Relaxed structures: FeCo3Ga2

The amount of Mn in FeCo3Ga2 was varied, by putting it in place of one Fe atom in cells of 36 and 24 atoms. In each cell the atoms and the lattice relaxed.

FeCo3Ga2 (P-3m1), spin-polarized, relaxed in HSE06 (doubtful):
{"group": "P-3m1", "cell": {"a": 4.087, "c": 10.019}, "sites": [["Co", "2c", 0, 0, 0.2488], ["Co", "2d", "1/3", "2/3", 0.4139], ["Co", "2d", "1/3", "2/3", 0.9179], ["Fe", "2d", "1/3", "2/3", 0.1651], ["Ga", "1a", 0, 0, 0], ["Ga", "1b", 0, 0, 0.5], ["Ga", "2d", "1/3", "2/3", 0.6766]]}

Mn substituting for Fe in FeCo3Ga2 (P-3m1), 16.7% Mn, spin-polarized, relaxed in PBEsol:
{"group": "P31m", "cell": {"a": 6.914, "c": 9.815}, "sites": [["Co", "1a", 0, 0, 0.4176], ["Co", "1a", 0, 0, 0.9151], ["Co", "2b", "1/3", "2/3", 0.4158], ["Co", "2b", "1/3", "2/3", 0.918], ["Co", "3c", 0, 0.3337, 0.584], ["Co", "3c", 0, 0.3369, 0.0815], ["Co", "3c", 0, 0.6641, 0.2483], ["Co", "3c", 0, 0.6668, 0.7529], ["Fe", "2b", "1/3", "2/3", 0.1666], ["Fe", "3c", 0, 0.3338, 0.8335], ["Ga", "1a", 0, 0, 0.6706], ["Ga", "2b", "1/3", "2/3", 0.6716], ["Ga", "3c", 0, 0.331, 0.3279], ["Ga", "3c", 0, 0.6664, 0.5], ["Ga", "3c", 0, 0.6697, 0.0008], ["Mn", "1a", 0, 0, 0.1657]]}

Mn substituting for Fe in FeCo3Ga2 (P-3m1), 25% Mn, spin-polarized, relaxed in PBEsol:
24
Lattice="3.9915 0 0 -1.9957 3.4567 0 0 0 19.6269" pbc="T T T"
Ga 0 0 0.021
Co 1.996 1.152 0.788
Mn 0 2.304 1.63
Co 0 0 2.459
Ga 1.996 1.152 3.203
Co 0 2.304 4.096
Ga 0 0 4.906
Co 1.996 1.152 5.731
Ga 0 2.304 6.59
Co 0 0 7.387
Fe 1.996 1.152 8.179
Co 0 2.304 9.006
Ga 0 0 9.813
Co 1.996 1.152 10.621
Fe 0 2.304 11.447
Co 0 0 12.238
Ga 1.996 1.152 13.038
Co 0 2.304 13.895
Ga 0 0 14.722
Co 1.996 1.152 15.541
Ga 0 2.304 16.4
Co 0 0 17.2
Fe 1.996 1.152 17.995
Co 0 2.304 18.803

Mn substituting for Fe in FeCo3Ga2 (P-3m1), 25% Mn, spin-polarized, relaxed in HSE06 (doubtful):
24
Lattice="4.1499 0 0 -2.0749 3.5939 0 0 0 20.3844" pbc="T T T"
Ga 0 0 0.043
Co 2.075 1.198 0.799
Mn 0 2.396 1.675
Co 0 0 2.733
Ga 2.075 1.198 3.223
Co 0 2.396 4.37
Ga 0 0 5.216
Co 2.075 1.198 5.8
Ga 0 2.396 6.962
Co 0 0 7.686
Fe 2.075 1.198 8.58
Co 0 2.396 9.346
Ga 0 0 10.206
Co 2.075 1.198 10.985
Fe 0 2.396 11.862
Co 0 0 12.673
Ga 2.075 1.198 13.412
Co 0 2.396 14.357
Ga 0 0 15.155
Co 2.075 1.198 16.149
Ga 0 2.396 17.046
Co 0 0 17.875
Fe 2.075 1.198 18.764
Co 0 2.396 19.5
